Relaxed structures: Ni3Ta on amorphous HfO2

The learned potential PET-MAD made the oxide and the electrode by melting and quenching. DFT then relaxed the atoms toward forces of 0.1 eV/Å.

A periodic stack of oxide and electrode (Hf42Ni71O84Ta24), relaxed in r2SCAN:
221
Lattice="10.5 0 0 0 10.5 0 0 0 26.0476" pbc="T T T"
Hf 4.651 0.02 0.068
Hf 6.256 4.399 0.221
Hf 1.331 1.655 0.277
O 8.056 5.579 0.411
Hf 7.794 1.425 0.488
Hf 0.015 8.944 0.475
O 9.71 2.43 0.843
O 8.965 10.255 1.12
O 1.214 10.384 1.251
O 1.612 7.923 1.433
O 6.716 2.846 1.573
O 7.104 7.82 1.591
O 6.476 0.203 1.732
O 10.119 4.957 1.71
O 9.597 7.689 1.854
O 3.914 10.177 1.901
O 2.398 5.256 1.965
O 1.498 2.506 2.135
O 6.116 5.231 2.08
Hf 8.102 6.08 2.498
Hf 0.739 6.507 2.572
Hf 7.972 9.292 2.598
Hf 10.053 3.162 2.849
Hf 2.277 9.399 2.905
O 4.296 2.32 2.958
Hf 2.742 3.658 3.233
Hf 5.216 0.449 3.42
Hf 6.043 3.671 3.436
O 8.255 4.226 3.491
O 9.329 1.559 3.659
O 9.818 6.307 4.049
O 1.561 7.717 3.996
O 1.246 0.011 4.055
O 6.654 9.659 4.119
O 0.983 3.899 4.23
O 7.325 6.755 4.162
O 4.269 4.498 4.282
O 9.213 9.189 4.293
O 3.868 9.639 4.416
O 6.355 1.876 4.452
Hf 10.201 0.565 5.132
O 6.558 4.401 5.432
Hf 8.379 5.544 5.473
Hf 0.217 7.675 5.613
Hf 7.706 9.212 5.838
O 8.206 0.666 6.169
O 0.689 1.867 6.242
O 8.954 3.611 6.195
Hf 3.857 8.552 6.22
Hf 7.148 2.502 6.297
Hf 4.575 4.717 6.337
O 10.462 5.789 6.349
O 4.525 6.712 6.394
O 8.563 7.43 6.356
O 2.608 4.394 6.549
Hf 0.678 3.86 6.564
O 1.966 7.949 6.593
O 10.244 9.473 6.579
O 5.874 9.092 6.684
O 5.165 2.721 6.93
Ni 3.006 1.26 8.218
Ni 5.457 1.251 8.218
Ni 0.34 1.689 8.211
Ni 8.175 0.831 8.258
Ni 0.01 6.038 8.298
Ni 8.352 7.633 8.281
Ni 8.65 3.416 8.352
Ni 2.514 4.976 8.536
Ni 4.547 6.735 8.469
Ni 1.778 7.622 8.587
Ta 10.319 9.555 8.56
Ni 6.407 5.165 8.681
Ta 5.962 9.124 8.707
Ni 3.438 9.394 8.682
Ni 4.459 3.391 8.806
Ni 0.214 3.898 9.38
Ni 1.538 0.41 9.814
Ta 6.719 3.029 9.805
Ta 8.61 5.612 9.762
Ni 8.251 9.334 9.927
Ta 2.334 2.947 10.027
Ni 6.623 7.139 10.106
Ni 10.092 7.667 10.112
Ni 6.738 0.647 10.179
Ta 4.191 0.529 10.343
Ta 9.59 1.476 10.284
Ni 4.273 7.942 10.536
Ta 4.579 5.378 10.606
Ta 1.341 5.787 10.63
Ta 2.03 8.716 10.79
Ni 8.768 3.556 11.157
Ni 4.67 2.837 11.327
Ni 6.127 9.171 11.44
Ni 10.407 9.868 11.4
Ni 0.558 3.317 11.798
Ni 7.022 5.139 11.789
Ni 8.134 0.236 11.951
Ni 9.491 5.776 12.079
Ta 8.291 8.025 12.101
Ta 1.925 0.989 12.244
Ni 2.807 4.269 12.194
Ni 0.491 7.504 12.276
Ni 5.6 0.723 12.441
Ni 5.573 7.006 12.409
Ni 3.828 9.492 12.578
Ta 6.923 2.724 12.889
Ta 3.07 6.882 12.93
Ni 5.08 4.643 13.145
Ni 9.193 3.938 13.446
Ni 1.589 9.166 13.429
Ta 9.76 1.531 13.616
Ni 3.996 2.424 13.581
Ni 0.984 5.322 13.562
Ni 9.687 9.587 13.644
Ni 1.441 2.877 13.93
Ni 7.514 6.583 13.918
Ni 7.392 0.07 14.047
Ni 5.874 8.665 14.095
Ni 10.422 7.447 14.434
Ni 2.394 0.597 14.576
Ni 3.155 4.727 14.559
Ni 7.128 4.459 14.689
Ta 4.856 0.436 14.829
Ta 5.096 6.452 15.036
Ni 3.374 8.647 14.988
Ni 7.003 1.979 15.315
Ta 8.237 8.418 15.376
Ta 9.509 5.438 15.468
Ni 9.138 2.939 15.61
Ta 1.931 6.657 15.747
Ni 2.984 2.545 15.839
Ta 5.159 3.499 15.758
Ta 0.678 9.645 15.777
Ni 8.986 0.415 15.897
Ni 0.636 1.719 15.974
Ni 1.151 4.186 15.991
Ni 6.688 10.252 16.386
Ni 6.146 8.051 16.785
Ni 10.273 7.56 16.891
Ni 3.365 4.84 16.995
Ni 7.984 6.522 17.031
Ni 4.365 9.579 16.972
Ni 2.481 0.544 17.059
Ni 7.537 3.928 17.062
Ni 4.991 1.358 17.184
Ni 3.918 7.182 17.154
Ni 5.704 5.577 17.291
Ni 2.06 8.659 17.473
Ni 8.617 9.265 17.73
Ta 7.541 1.633 17.754
Ta 10.064 3.385 17.85
Ni 0.833 5.628 17.872
Ni 10.258 0.726 18.014
Ni 1.924 2.928 17.979
Ni 5.339 3.383 18.25
O 7.103 5.869 18.663
Hf 2.158 0.478 19.521
Hf 7.011 7.732 19.515
O 2.731 2.403 19.647
O 0.44 6.554 19.601
O 9.497 4.033 19.732
O 8.894 8.672 19.68
O 7.57 1.86 19.798
O 0.132 0.068 19.886
Hf 7.426 4.267 19.903
O 5.087 7.591 19.881
O 2.342 8.921 20.026
O 4.105 0.253 20.23
Hf 0.387 8.418 20.207
O 6.61 9.9 20.242
O 5.396 3.425 20.308
Hf 8.582 0.117 20.599
Hf 0.656 4.859 20.614
Hf 5.729 1.31 20.704
O 2.766 5.256 20.794
O 7.397 6.249 21.019
Hf 4.243 8.897 20.957
Hf 3.45 3.387 21.163
O 1.328 3.202 21.599
O 7.681 3.93 21.945
O 9.341 1.537 21.974
O 1.829 0.485 22.052
O 0.497 8.431 22.248
O 8.58 9.424 22.206
O 6.889 1.065 22.348
O 4.408 2.004 22.339
O 0.742 5.844 22.437
O 4.891 6.283 22.615
O 3.108 8.105 22.551
Hf 2.838 6.003 22.687
O 5.298 9.382 22.661
Hf 0.521 1.887 22.815
Hf 6.842 5.673 22.861
O 3.174 4.096 23.292
Hf 7.941 2.558 23.412
Hf 1.886 9.58 23.482
Hf 7.203 9.806 23.472
O 6.894 7.687 23.57
Hf 10.209 7.126 23.768
O 9.862 3.197 23.915
O 6.07 3.856 23.896
O 8.611 5.836 23.994
Hf 4.773 7.862 24.074
Hf 4.413 2.735 24.261
O 0.845 0.693 24.519
O 8.141 0.764 24.622
O 3.135 6.562 24.678
O 0.943 8.435 24.801
O 3.532 9.458 24.79
O 9.011 8.391 25.043
O 5.771 1.508 25.333
O 0.472 5.951 25.276
O 5.779 6.252 25.255
O 7.862 3.284 25.41
O 6.03 9.105 25.375
O 3.232 1.516 25.599
O 1.306 3.614 25.661
Hf 9.706 4.336 25.656
Hf 7.39 7.38 25.669
O 4.197 4.089 25.937
Hf 2.479 5.183 25.962

A periodic stack of oxide and electrode (Hf42Ni71O84Ta24), relaxed in r2SCAN:
221
Lattice="10.5 0 0 0 10.5 0 0 0 25.9444" pbc="T T T"
O 8.577 3.211 0.232
Hf 2.731 7.3 0.176
O 10.297 5.446 0.388
Hf 6.483 2.766 0.545
O 4.348 6.168 0.576
O 6.656 8.454 0.759
Hf 5.303 10.007 0.844
Hf 6.297 6.355 0.96
O 9.19 8.36 1.145
O 2.038 0.574 1.202
Hf -0.001 3.505 1.247
O 1.253 8.322 1.332
O 4.921 1.502 1.382
O 3.807 8.726 1.409
O 2.065 3.12 1.528
O 2.093 5.921 1.559
Hf 0.024 10.024 1.557
O 8.005 5.494 1.709
Hf 3.625 4.584 1.902
O 5.735 4.27 1.973
O 10.318 1.702 2.175
Hf 0.064 6.587 2.216
O 7.257 2.25 2.458
Hf 7.642 8.636 2.699
O 6.157 10.126 2.671
O 6.091 7.169 2.812
O 0.003 4.689 2.906
O 8.93 10.193 2.868
Hf 2.031 1.56 3.088
Hf 2.679 8.955 3.142
Hf 7.333 4.205 3.343
O 3.627 2.883 3.441
O 1.092 10.149 3.351
Hf 5.541 1.433 3.487
O 3.656 0.298 3.609
O 9.124 7.327 3.59
O 4.134 5.51 3.662
O 1.416 7.314 3.773
Hf 9.187 1.355 4.008
O 8.836 3.313 4.438
O 0.719 2.107 4.512
O 5.888 3.249 4.527
O 7.047 5.622 4.707
Hf 5.416 6.941 4.726
O 3.734 8.061 4.66
O 7.068 8.584 4.723
O 7.222 0.91 4.761
O 2.006 4.634 5.08
Hf 4.082 3.911 5.197
Hf 0.162 3.853 5.388
Hf 2.361 6.597 5.399
Hf 8.405 6.926 5.464
O 9.583 0.307 5.744
O 9.805 5.621 5.859
O 2.134 9.888 5.88
O 4.19 5.801 6.082
O 3.865 2.2 6.231
Hf 7.487 10.039 6.178
O 6.494 7.176 6.611
O 8.988 8.53 6.557
Hf 0.417 9.369 6.681
O 5.547 10.209 6.704
Hf 3.627 0.305 6.799
O 1.111 7.349 6.824
Ni 9.945 1.433 7.306
Ni 9.221 5.339 7.681
Ni 0.541 3.516 7.895
Ni 2.827 4.766 8.109
Ta 8.403 3.01 8.238
Ni 3.984 2.659 8.322
Ta 6.746 6.865 8.449
Ni 6.091 0.505 8.474
Ni 8.802 8.612 8.522
Ni 1.774 1.324 8.619
Ta 1.013 6.301 8.602
Ni 3.542 6.95 8.639
Ni 4.727 8.985 8.9
Ni 2.374 9.386 8.85
Ni 0.092 10.254 8.942
Ni 5.036 4.957 9.047
Ni 6.185 2.838 9.246
Ni 7.506 4.864 9.473
Ta 8.296 0.255 9.661
Ni 10.204 2.007 9.652
Ni 9.966 4.447 9.827
Ni 9.059 6.661 9.81
Ta 3.76 0.705 10.007
Ta 1.938 3.42 9.951
Ni 0.467 8.247 9.983
Ni 6.967 8.702 10.069
Ni 5.132 7.056 10.418
Ni 8.225 2.87 10.698
Ni 3.298 5.449 10.702
Ni 6.281 1.112 10.821
Ni 4.328 3.039 10.822
Ta 2.852 7.961 10.797
Ni 5.156 9.522 11.143
Ta 0.744 0.232 11.291
Ni 5.953 4.779 11.257
Ni 0.708 6.112 11.33
Ta 9.086 8.39 11.58
Ni 0.087 3.088 11.824
Ni 6.956 7.034 11.811
Ni 9.027 1.019 11.938
Ta 8.678 5.207 11.902
Ni 2.44 1.866 12.007
Ni 3.125 10.024 12.224
Ni 6.657 2.787 12.399
Ni 0.943 8.451 12.433
Ni 7.246 9.818 12.431
Ta 2.218 4.278 12.741
Ta 4.591 6.175 12.887
Ta 5.045 0.936 13.087
Ni 4.62 3.546 13.15
Ni 5.248 8.594 13.186
Ni 3.011 7.982 13.406
Ni 8.658 3.328 13.537
Ni 0.037 4.918 13.573
Ni 6.715 5.042 13.555
Ni 9.843 7.119 13.727
Ni 9.636 9.683 13.727
Ni 1.498 10.477 13.684
Ni 7.799 1.098 13.921
Ta 0.147 1.902 14.093
Ta 7.382 7.649 14.18
Ni 2.922 2.127 14.292
Ni 2.197 6.066 14.494
Ni 3.654 9.894 14.782
Ni 6.172 9.922 14.949
Ta 6.508 2.977 15.039
Ta 1.222 8.479 15.094
Ni 1.32 3.885 15.255
Ta 3.905 4.476 15.302
Ta 8.702 5.107 15.345
Ta 4.468 7.635 15.529
Ni 4.762 1.325 15.7
Ni 6.211 5.717 15.838
Ni 1.898 0.601 15.867
Ni 8.87 2.373 15.865
Ta 8.393 10.316 15.9
Ni 0.375 6.033 16.049
Ni 9.329 7.939 15.96
Ni 6.881 8.082 16.592
Ni 2.889 2.661 16.663
Ni 0.523 2.225 16.822
Ni 2.545 6.756 17.037
Ni 0.146 10.04 16.959
Ni 6.91 1.441 17.122
Ni 2.628 9.1 17.084
Ni 5.145 3.124 17.244
Ni 7.538 3.904 17.163
Ni 4.332 5.293 17.542
Ta 5.492 9.99 17.479
Ni 3.474 0.683 17.598
Ta 1.822 4.534 17.631
Ta 0.473 7.745 17.858
Ni 4.598 7.678 17.851
Ni 9.162 1.248 18.017
Ni 8.69 9.161 18.042
O 7.432 4.842 18.78
O 7.499 8.034 19.082
O 2.641 0.301 19.232
Hf 1.34 1.841 19.359
O 5.469 9.853 19.481
O 1.792 3.94 19.56
Hf 8.366 6.319 19.711
O 10.387 7.355 19.699
O 9.987 1.508 19.869
O 4.623 2.506 20.086
Hf 6.202 3.859 20.139
Hf 1.211 5.871 20.539
Hf 4.139 0.558 20.567
O 9.767 5.118 20.647
Hf 6.971 9.037 20.739
O 7.683 2.876 20.992
O 8.983 9.719 20.955
O 7.113 5.474 21.113
O 3.263 5.809 21.058
O 2.366 1.799 21.217
Hf 8.694 1.147 21.416
O 6.715 0.417 21.543
Hf 3.203 3.631 21.481
O 5.562 7.848 21.632
O 3.282 9.286 21.597
O 8.296 7.491 21.669
O 1.333 7.358 21.949
O 5.166 3.984 21.979
O 1.329 4.452 22.047
Hf 8.786 4.261 22.14
Hf 10.176 8.536 22.172
Hf 3.59 7.379 22.335
O 4.467 0.783 22.633
O 9.766 2.514 22.614
O 0.647 10.228 22.841
Hf 6.807 6.913 23.059
Hf 2.886 10.238 23.383
O 8.437 0.578 23.469
O 3.175 3.624 23.548
O 7.379 4.88 23.463
O 4.94 6.251 23.563
Hf 6.278 0.533 23.667
O 9.838 5.07 23.707
O 6.716 8.94 23.762
Hf 5.128 4.211 24.022
Hf 1.289 4.54 24.03
O 9.526 8.27 23.959
Hf 10.381 1.208 24.126
O 3.155 8.433 24.179
O 1.935 1.181 24.374
O 6.151 2.438 24.376
O 2.166 6.131 24.592
O 4.245 0.273 25.103
O 7.57 6.89 25.119
O 0.621 2.988 25.222
Hf 8.545 5.093 25.318
Hf 8.248 9.044 25.27
O 6.46 4.66 25.634
O 9.834 0.042 25.666
O 6.922 0.289 25.701
Hf 3.035 1.812 25.922
O 4.184 3.519 25.927

A periodic stack of oxide and electrode (Hf42Ni71O84Ta24), relaxed in r2SCAN:
221
Lattice="10.5 0 0 0 10.5 0 0 0 25.9267" pbc="T T T"
Hf 0.586 4.1 0.137
Hf 0.883 0.671 0.424
O 0.461 9.204 0.447
Hf 7.309 3.979 0.451
Hf 4.435 5.952 0.535
O 2.821 7.524 0.538
O 9.055 0.526 0.681
O 6.986 9.169 0.731
O 6.563 5.744 0.936
Hf 3.644 2.924 1.024
O 9.047 7.57 1.098
O 5.24 1.252 1.154
Hf 0.82 7.435 1.317
O 1.781 3.381 1.741
O 5.061 7.476 1.799
O 2.37 10.394 1.807
O 9.79 3.738 1.858
Hf 7.151 7.479 1.888
Hf 3.976 9.193 1.879
O 7.23 2.844 2.057
O 4.132 4.735 2.05
Hf 9.033 1.783 2.252
O 0.419 1.132 2.404
O 0.611 5.992 2.727
O 4.083 2.477 3.034
O 7.745 0.524 3.147
Hf 5.911 1.543 3.122
O 0.182 8.565 3.121
O 2.757 8.347 3.377
O 4.84 10.215 3.432
Hf 0.71 3.93 3.499
O 6.959 8.459 3.608
Hf 1.268 10.223 3.642
O 7.86 6.071 3.675
Hf 4.291 4.285 4.041
O 9.324 2.699 4.125
O 2.441 5.009 4.305
Hf 10.024 6.976 4.287
O 6.217 3.431 4.387
O 4.891 6.193 4.637
O 10.039 0.124 4.697
Hf 8.124 4.284 4.727
Hf 2.896 6.981 4.811
Hf 7.981 9.866 4.845
O 1.262 2.452 4.853
O 10.017 5.006 4.885
O 6.253 0.951 5.147
O 2.68 0.296 5.156
Hf 6.678 7.136 5.256
O 8.699 8.003 5.37
O 1.045 7.266 5.521
Hf 4.646 10.141 5.5
O 4.015 3.27 5.812
Hf 9.782 1.743 5.986
O 3.843 8.327 6.02
O 6.348 9.007 5.999
O 7.179 5.35 6.233
O 8.072 2.874 6.315
Hf 2.518 1.977 6.413
Hf 5.957 2.626 6.442
O 8.526 0.19 6.652
O 4.54 1.124 6.955
O 0.628 2.74 7.203
Ni 1.428 6.929 7.329
Ni 6.673 8.231 7.9
Ta 3.42 8.191 7.968
Ni 0.74 0.931 8.217
Ta 6.949 5.673 8.203
Ta 9.054 9.905 8.378
Ni 8.988 7.368 8.538
Ni 0.793 8.737 8.718
Ni 5.22 3.801 8.761
Ni 2.759 10.348 8.779
Ni 7.427 2.709 8.891
Ta 4.843 1.302 9.049
Ta 0.112 3.306 9.063
Ni 0.367 5.971 9.218
Ni 5.054 6.871 9.221
Ni 5.05 9.387 9.382
Ni 7.045 0.162 9.528
Ni 8.793 5.09 9.453
Ni 2.494 6.76 9.608
Ni 2.53 2.168 9.81
Ni 9.283 1.389 9.876
Ni 1.858 4.475 10.3
Ta 7.207 8.153 10.316
Ta 0.874 0.104 10.506
Ni 6.701 4.274 10.555
Ta 4.204 5.089 10.662
Ta 10.214 7.78 10.729
Ni 8.915 3.412 11.029
Ni 3.611 0.225 11.076
Ni 4.649 2.634 11.067
Ni 8.691 9.929 11.118
Ta 7.1 1.867 11.344
Ta 4.172 8.208 11.272
Ni 0.603 2.527 11.418
Ni 6.1 6.326 11.586
Ni 8.336 5.676 11.68
Ni 5.93 10.245 11.843
Ta 0.134 4.996 11.931
Ni 2.366 6.377 11.942
Ni 1.967 8.88 11.983
Ni 1.979 0.933 12.629
Ta 2.622 3.466 12.592
Ni 5.618 4.076 12.731
Ni 10.32 9.513 12.701
Ni 8.524 7.654 12.797
Ni 6.053 8.161 13.024
Ta 9.679 1.328 13.111
Ni 0.435 7.241 13.101
Ni 8.226 3.758 13.303
Ni 8.016 9.849 13.367
Ni 3.792 9.853 13.415
Ta 4.77 1.744 13.519
Ta 4.357 6.168 13.469
Ni 7.328 1.535 13.833
Ni 0.279 3.401 13.903
Ni 6.946 5.881 13.918
Ni 1.722 5.396 14.069
Ni 2.603 7.744 14.063
Ni 5.972 10.132 14.382
Ta 9.473 5.716 14.532
Ta 1.4 9.899 14.638
Ni 3.873 4.123 14.686
Ni 2.513 1.795 14.771
Ni 9.64 8.623 14.76
Ni 6.357 3.629 14.942
Ni 4.765 8.102 15.135
Ta 7.355 8.029 15.256
Ni 0.844 7.132 15.491
Ni 0.26 1.552 15.619
Ni 8.599 0.18 15.741
Ta 8.692 2.849 15.716
Ni 6.388 1.399 15.96
Ta 1.704 3.843 15.994
Ni 3.069 6.217 16.003
Ta 4.116 10.451 15.977
Ni 4.312 2.475 16.144
Ta 5.49 5.689 16.215
Ni 7.884 5.2 16.423
Ni 2.567 8.563 16.517
Ni 9.275 7.128 16.696
Ni 0.271 9.104 16.823
Ni 1.927 0.493 16.909
Ni 10.29 4.972 16.947
Ni 6.351 9.651 16.877
Ni 6.394 3.372 17.338
Ni 4.704 7.832 17.432
Ni 3.898 4.333 17.478
Ni 7.022 7.228 17.556
Ni 1.091 6.882 17.684
Ni 10.061 0.633 17.845
Ni 0.662 2.735 17.848
Ni 8.536 9.205 17.794
Ni 5.109 1.273 17.931
Ni 8.782 3.41 18.021
Ta 7.677 1.133 18.111
O 3.9 1.496 19.319
Hf 1.672 4.822 19.309
O 3.617 4.863 19.304
O 4.942 7.61 19.257
O 0.584 6.574 19.533
Hf 0.765 8.755 19.478
Hf 5.468 5.601 19.595
O 9.021 8.487 19.574
O 0.469 0.222 19.689
O 1.286 2.893 19.905
O 7.626 1.116 20.066
Hf 2.214 1.098 20.305
O 5.958 3.591 20.256
O 9.553 4.327 20.421
O 7.392 5.736 20.403
O 2.584 9.3 20.437
Hf 5.526 1.503 20.565
Hf 9.249 6.578 20.666
O 5.914 9.91 20.81
Hf 4.438 8.554 20.908
Hf 8.029 9.673 20.906
Hf 7.666 3.882 21.371
O 4.869 6.504 21.439
O 0.074 8.159 21.425
O 1.831 4.928 21.553
O 3.827 1.006 21.733
O 7.588 7.915 21.819
Hf 0.366 3.548 21.859
O 1.36 1.735 22.232
O 6.574 2.206 22.264
O 9.264 10.474 22.28
O 9.367 5.703 22.47
O 9.092 2.858 22.625
O 6.623 4.774 22.976
Hf 6.229 6.879 23.007
O 4.876 8.535 22.995
Hf 0.393 9.334 22.978
O 3.718 3.43 23.279
Hf 2.955 1.399 23.518
Hf 2.568 5.201 23.499
O 2.066 7.156 23.512
O 2.338 9.894 23.666
Hf 5.643 3.114 23.778
O 0.848 4.253 23.848
Hf 8.932 1.444 24.051
O 4.889 1.217 24.204
O 9.874 8.178 24.171
Hf 9.323 6.22 24.361
O 4.54 6.409 24.428
Hf 3.431 8.291 24.401
O 7.677 10.319 24.405
O 10.436 0.163 24.488
O 7.533 7.041 24.531
O 7.24 2.334 25.039
O 8.906 4.551 25.386
Hf 6.03 0.222 25.538
O 10.341 2.345 25.475
O 2.531 1.724 25.572
O 2.758 4.662 25.651
Hf 8.9 9.199 25.728
O 5.273 3.853 25.756
O 0.396 6.133 25.78
O 4.445 9.475 25.774

A periodic stack of oxide and electrode (Hf42Ni71O84Ta24), relaxed in r2SCAN:
221
Lattice="10.5 0 0 0 10.5 0 0 0 25.4679" pbc="T T T"
Hf 0.737 1.645 0.011
Hf 3.445 4.514 0.033
Hf 8.531 4.952 0.018
Hf 3.491 9.543 0.15
Hf 8.815 9.543 0.171
Hf 5.837 7.095 0.39
O 2.168 0.544 0.92
O 10.08 8.088 0.87
O 7.105 8.789 0.916
O 4.686 0.536 1.24
O 7.253 1.065 1.219
O 5.186 3.378 1.187
O 1.928 5.717 1.211
O 7.342 5.988 1.347
O 2.045 8.315 1.388
O 9.84 5.191 1.573
O 4.462 5.851 1.613
O 4.577 8.41 1.612
O 0.189 2.572 1.803
O 9.782 10.404 1.84
O 2.857 3.235 2.017
Hf 6.167 9.993 2.433
Hf 8.815 1.732 2.531
Hf 0.993 4.342 2.501
Hf 3.174 7.132 2.624
Hf 3.079 1.162 2.67
O 7.983 3.526 2.679
Hf 0.305 8.793 2.697
Hf 4.769 4.232 2.932
Hf 8.317 5.504 3.16
O 1.792 10.235 3.349
O 9.287 7.472 3.383
O 7.63 0.444 3.642
O 4.583 0.179 3.673
O 2.879 5.101 3.696
O 1.399 7.242 3.73
O 6.177 5.421 3.763
O 6.246 8.696 3.927
O 10.129 4.519 4.033
O 9.838 1.639 4.388
O 2.322 2.043 4.416
O 3.799 7.678 4.483
O 4.916 2.997 4.6
O 10.227 9.567 4.759
Hf 1.33 0.353 5.242
O 8.142 6.068 5.244
Hf 4.941 9.345 5.282
Hf 9.439 7.645 5.405
Hf 8.417 0.318 5.462
Hf 2.356 6.498 5.507
Hf 9.967 3.367 5.72
Hf 3.11 3.501 5.674
Hf 6.069 6.004 5.724
O 1.399 4.574 5.88
O 4.083 5.306 5.907
O 3.051 10.115 5.921
O 6.337 0.346 5.99
O 8.123 2.365 6.028
O 8.247 8.943 6.242
Hf 6.095 2.415 6.295
O 0.659 7.211 6.319
O 0.726 1.946 6.454
O 5.6 7.804 6.559
O 6.467 4.354 6.71
O 4.121 2.628 7.176
Ni 2.961 0.003 7.778
Ni 4.092 7.524 7.811
Ni 1.226 4.405 7.871
Ni 6.942 0.049 8.09
Ni 0.619 7.22 8.207
Ni 8.738 8.737 8.163
Ni 6.532 7.584 8.315
Ni 0.668 9.724 8.281
Ta 0.907 1.757 8.441
Ni 9.434 3.94 8.381
Ni 7.035 4.652 8.497
Ni 5.045 1.616 8.594
Ni 9.231 0.404 8.997
Ta 3.213 3.27 9
Ta 8.907 6.356 8.955
Ni 2.548 5.975 9.053
Ni 4.885 9.731 9.143
Ta 4.846 5.619 9.306
Ta 7.503 2.14 9.408
Ta 2.617 8.611 9.402
Ni 3.109 0.694 10.082
Ni 9.819 2.374 10.182
Ni 5.574 3.495 10.293
Ta 0.543 4.57 10.33
Ta 7.151 9.153 10.253
Ni 6.964 6.39 10.415
Ni 4.992 7.741 10.379
Ta 10.054 8.851 10.435
Ni 0.697 0.473 10.616
Ni 5.714 0.924 10.635
Ni 8.385 4.268 10.558
Ni 1.152 6.941 10.716
Ni 1.837 2.551 10.938
Ni 3.127 4.563 11.151
Ni 8.633 0.527 11.406
Ni 9.228 6.555 11.378
Ni 1.872 9.193 11.654
Ni 5.174 5.504 11.818
Ta 4.361 9.761 11.801
Ni 7.055 2.419 11.978
Ta 4.394 2.459 12.247
Ta 3.346 7.115 12.181
Ni 6.385 7.781 12.388
Ta 10.264 2.179 12.521
Ni 8.531 8.874 12.461
Ni 2.389 0.882 12.599
Ta 7.381 5.105 12.605
Ni 6.583 10.407 12.707
Ni 1.562 5.423 12.825
Ni 9.793 4.668 12.945
Ni 0.091 10.187 12.904
Ta 0.387 7.518 13.05
Ni 1.852 3.233 13.256
Ni 3.783 4.766 13.627
Ni 8.391 6.983 13.747
Ni 8.285 2.953 13.872
Ni 5.896 3.768 14.04
Ni 4.427 0.329 14.055
Ni 4.673 8.394 14.065
Ta 2.304 9.451 14.234
Ta 8.574 0.465 14.284
Ni 5.789 6.289 14.325
Ni 6.262 1.599 14.543
Ni 0.971 1.287 14.646
Ni 9.744 8.773 14.704
Ni 7.04 8.887 14.775
Ta 2.754 6.716 14.916
Ta 3.318 2.332 14.991
Ni 0.027 5.933 14.985
Ni 8.186 5.07 15.089
Ta 10.354 3.465 15.323
Ni 2.208 4.413 15.515
Ni 8.511 7.249 16.049
Ta 4.839 4.787 16.091
Ta 7.531 3.023 16.229
Ni 5.05 9.722 16.173
Ni 0.732 10.005 16.157
Ni 2.959 0.435 16.347
Ni 7.188 0.321 16.398
Ni 9.531 1.239 16.485
Ni 4.827 7.323 16.464
Ni 2.757 8.54 16.597
Ta 0.401 7.528 16.761
Ni 9.007 9.453 16.76
Ni 1.327 2.11 16.985
Ni 6.763 6.026 16.967
Ta 5.169 1.458 17.228
Ni 2.851 6.083 17.24
Ni 6.868 8.492 17.249
Ni 0.834 4.806 17.281
Ni 9.037 5.379 17.391
Ni 3.422 3.406 17.543
Ni 9.665 3.142 17.826
Ni 6.105 3.771 17.999
Ni 7.721 1.663 18.243
Hf 0.779 9.972 18.578
O 0.383 7.941 18.705
Hf 4.655 8.858 18.768
O 1.19 1.513 18.975
O 4.891 0.703 19.061
O 2.77 9.721 19.168
O 6.716 8.812 19.347
O 8.847 5.753 19.383
O 3.75 3.178 19.515
O 10.075 3.468 19.698
Hf 7.042 6.781 19.695
O 4.923 6.983 19.727
O 9.647 10.412 19.718
O 6.366 4.326 19.797
Hf 3.008 1.257 19.851
Hf 3.865 5.201 20.004
O 7.974 2.099 20.079
O 2.009 5.808 20.121
Hf 0.227 6.686 20.294
Hf 5.916 2.235 20.459
Hf 10.252 1.692 20.675
Hf 8.386 4.141 20.659
O 8.726 7.829 20.817
Hf 8.008 9.791 20.889
O 6.315 0.335 21.265
O 1.549 0.644 21.255
O 4.144 1.727 21.558
O 0.837 8.099 21.559
O 7.218 5.801 21.682
O 4.472 4.92 21.835
O 9.922 5.613 21.887
O 3.732 9.407 22.046
O 9.028 0.612 22.1
O 9.499 3.104 22.137
O 1.689 3.254 22.146
O 6.84 3.12 22.158
O 7.033 8.665 22.461
Hf 1.845 9.486 22.492
Hf 8.54 7.165 22.841
Hf 5.481 9.908 22.951
Hf 5.93 4.755 23.132
Hf 2.976 2.092 23.166
Hf 0.524 4.425 23.23
Hf 8.401 2.031 23.514
O 1.565 0.701 23.791
O 9.273 8.661 23.922
O 6.794 0.79 23.976
O 4.516 3.225 24.097
O 1.968 5.568 24.156
O 7.272 6.22 24.241
O 4.212 0.598 24.26
O 2.074 8.547 24.344
O 9.879 6.064 24.38
O 9.875 3.391 24.612
O 4.817 5.734 24.632
O 5.043 8.602 24.565
O 7.237 3.464 24.713
O 2.027 3.087 24.836
O 9.45 0.879 24.88
Hf 1.039 7.062 25.302
Hf 5.721 1.828 25.418
